Relaxed structures: P63/mmc Ti2InN(0001) on P63/mmc WS2(0001)

1 cell of Ti2InN(0001) on 1 of WS2(0001), with [2-1-10] along [11-20]; the film is strained by +3.3% and +3.3% in the plane and −2.0% along its normal. The learned potential PET-MAD placed the film on the substrate, for up to three pairs of terminations. DFT then relaxed up to 6 Å on each side of the interface, with the rest of the substrate held and the rest of the film rigid, and the same atoms of each slab alone.

The interface (2 In, 2 N, 8 S, 4 Ti and 4 W atoms), relaxed in r2SCAN+rVV10:
20
Lattice="3.1674 0 0 -1.5837 2.7431 0 0 0 48" pbc="T T F"
S 1.585 0.913 6.607
W -0.001 1.827 8.169
S 1.584 0.914 9.731
S 0 1.829 12.784
W 1.584 0.914 14.345
S 0 1.829 15.907
S 1.584 0.914 18.993
W 0 1.829 20.555
S 1.584 0.914 22.117
S -0.001 1.824 25.207
W 1.582 0.91 26.752
S -0.001 1.824 28.411
Ti 1.582 0.91 30.045
N -1.579 2.735 31.193
Ti 0.004 1.821 32.181
In 1.589 0.908 34.549
Ti 0.002 1.818 36.881
N 1.583 2.733 37.931
Ti 1.585 0.902 38.985
In -0.001 1.808 41.406

The strained slab of P63/mmc Ti2InN(0001) alone (2 In, 2 N and 4 Ti atoms), relaxed in r2SCAN+rVV10:
8
Lattice="3.1674 0 0 -1.5837 2.7431 0 0 0 25.6" pbc="T T F"
Ti 1.587 0.907 7.111
N -1.58 2.737 8.157
Ti 0.002 1.824 9.227
In 1.591 0.913 11.584
Ti 0.004 1.823 13.916
N 1.586 2.738 14.967
Ti 1.587 0.908 16.02
In 0.001 1.813 18.441
